Relaxed surfaces of Mn2RhPt (I4/mmm)

Miller indices refer to the conventional cell with roughly a = 4.0 Å, c = 7.3 Å. A slab's termination, or an adsorbate's site, needn't be the most stable one. Unless it was free, the lattice is the bulk crystal's, which may come from another functional.

A (112) slab (24 Mn, 12 Pt and 12 Rh atoms), relaxed in r2SCAN:
48
Lattice="5.5939 0 0 0 9.167 0 0 0 25.4191" pbc="T T F"
Mn 1.402 4.035 7.135
Mn 4.191 4.035 7.135
Mn 1.402 8.618 7.135
Mn 4.191 8.618 7.135
Rh 2.797 1.738 7.228
Pt 0 1.751 7.23
Pt 0 6.335 7.23
Rh 2.797 6.321 7.228
Mn 1.405 2.276 9.39
Mn 4.189 2.276 9.39
Rh 0 4.555 9.372
Pt 2.797 4.563 9.385
Mn 1.405 6.86 9.39
Mn 4.189 6.86 9.39
Rh 0 9.138 9.372
Pt 2.797 9.146 9.385
Mn 1.398 0.582 11.603
Mn 4.196 0.582 11.603
Pt 0 2.876 11.598
Rh 2.797 2.877 11.607
Mn 1.398 5.166 11.603
Mn 4.196 5.166 11.603
Pt 0 7.46 11.598
Rh 2.797 7.46 11.607
Rh 0 1.17 13.813
Pt 2.797 1.17 13.821
Mn 1.399 3.465 13.816
Mn 4.195 3.465 13.816
Rh 0 5.754 13.813
Pt 2.797 5.754 13.821
Mn 1.399 8.048 13.816
Mn 4.195 8.048 13.816
Mn 1.392 1.77 16.03
Mn 4.202 1.77 16.03
Pt 0 4.067 16.034
Rh 2.797 4.076 16.047
Mn 1.392 6.354 16.03
Mn 4.202 6.354 16.03
Pt 0 8.651 16.034
Rh 2.797 8.659 16.047
Rh 0 2.309 18.191
Pt 2.797 2.296 18.189
Rh 0 6.893 18.191
Pt 2.797 6.879 18.189
Mn 1.395 0.012 18.284
Mn 4.199 0.012 18.284
Mn 1.395 4.596 18.284
Mn 4.199 4.596 18.284

A (100) slab (12 Mn, 6 Pt and 6 Rh atoms), relaxed in r2SCAN:
24
Lattice="3.9555 0 0 0 7.2624 0 0 0 24.2287" pbc="T T F"
Mn 0 1.825 7.114
Mn 0 5.438 7.114
Pt 1.978 0 7.225
Rh 1.978 3.631 7.213
Rh 0 0 9.119
Mn 1.978 1.829 9.137
Pt 0 3.631 9.139
Mn 1.978 5.433 9.137
Pt 1.978 0 11.112
Mn 0 1.817 11.124
Rh 1.978 3.631 11.134
Mn 0 5.445 11.124
Rh 0 0 13.095
Mn 1.978 1.814 13.105
Pt 0 3.631 13.117
Mn 1.978 5.448 13.105
Pt 1.978 0 15.09
Mn 0 1.802 15.092
Rh 1.978 3.631 15.109
Mn 0 5.46 15.092
Rh 0 0 17.016
Pt 0 3.631 17.003
Mn 1.978 1.807 17.115
Mn 1.978 5.456 17.115

A (101) slab (16 Mn, 8 Pt and 8 Rh atoms), relaxed in r2SCAN:
32
Lattice="3.9555 0 0 0 8.2697 0 0 0 28.2347" pbc="T T F"
Rh 1.978 2.36 7.349
Mn 1.978 8.044 8.044
Mn 0 3.909 8.055
Pt 0 1.292 8.872
Pt 1.978 5.467 8.906
Mn 0 7.027 9.745
Mn 1.978 2.888 9.79
Rh 1.978 0.32 10.612
Rh 0 4.509 10.634
Mn 0 1.935 11.5
Mn 1.978 6.084 11.523
Pt 1.978 3.541 12.363
Pt 0 7.678 12.377
Mn 1.978 0.998 13.244
Mn 0 5.135 13.262
Rh 0 2.59 14.106
Rh 1.978 6.732 14.129
Mn 0 0.055 14.991
Mn 1.978 4.188 14.972
Pt 1.978 1.645 15.857
Pt 0 5.782 15.871
Mn 0 3.239 16.711
Mn 1.978 7.388 16.735
Rh 0 0.733 17.622
Rh 1.978 4.814 17.6
Mn 0 6.435 18.444
Mn 1.978 2.296 18.49
Pt 0 3.856 19.328
Pt 1.978 8.031 19.362
Mn 0 1.279 20.191
Mn 1.978 5.414 20.18
Rh 0 6.963 20.885

A (213) slab (32 Mn, 16 Pt and 16 Rh atoms), relaxed in r2SCAN:
64
Lattice="9.167 0 0 1.7067 8.6785 0 0 0 25.7661" pbc="T T F"
Rh 2.936 7.614 7.342
Mn 3.542 0.184 7.602
Mn 8.137 0.21 7.564
Pt 1.251 1.57 7.955
Pt 5.839 1.582 7.982
Mn 3.515 2.95 8.202
Mn 8.122 2.953 8.205
Rh 1.215 4.251 8.638
Rh 5.804 4.262 8.658
Mn 3.487 5.619 8.914
Mn 8.076 5.624 8.907
Pt 5.769 6.927 9.276
Pt 10.319 6.944 9.274
Mn 8.018 8.294 9.63
Mn 3.45 8.316 9.696
Rh 4.039 0.991 10.01
Rh 8.571 1.004 10.007
Mn 1.745 2.365 10.389
Mn 6.326 2.376 10.412
Pt 4.024 3.715 10.742
Pt 8.62 3.709 10.745
Mn 1.746 5.066 11.093
Mn 6.337 5.058 11.108
Rh 8.622 6.418 11.428
Rh 4.035 6.409 11.467
Mn 1.741 7.762 11.802
Mn 6.329 7.756 11.791
Pt 2.333 0.433 12.165
Pt 6.916 0.437 12.161
Mn 4.623 1.795 12.523
Mn 9.212 1.783 12.526
Rh 2.334 3.147 12.874
Rh 6.93 3.144 12.892
Mn 4.641 4.495 13.243
Mn 9.219 4.508 13.24
Pt 2.347 5.854 13.605
Pt 6.931 5.857 13.601
Mn 4.641 7.213 13.975
Mn 9.23 7.207 13.964
Rh 2.348 8.551 14.338
Rh 6.936 8.56 14.299
Mn 2.927 1.233 14.659
Mn 7.517 1.225 14.673
Pt 0.643 2.582 15.021
Pt 5.24 2.575 15.025
Mn 2.937 3.915 15.354
Mn 7.519 3.925 15.377
Rh 5.224 5.299 15.756
Rh 9.86 5.286 15.759
Mn 2.953 6.675 16.136
Mn 7.52 6.653 16.07
Pt 5.202 8.043 16.49
Pt 9.818 8.025 16.492
Mn 1.187 0.667 16.859
Mn 5.776 0.672 16.852
Rh 3.46 2.029 17.109
Rh 8.049 2.04 17.128
Mn 1.142 3.338 17.561
Mn 5.748 3.341 17.564
Pt 3.424 4.708 17.784
Pt 8.013 4.721 17.811
Mn 5.721 6.106 18.164
Mn 10.293 6.081 18.202
Rh 8.034 7.354 18.424
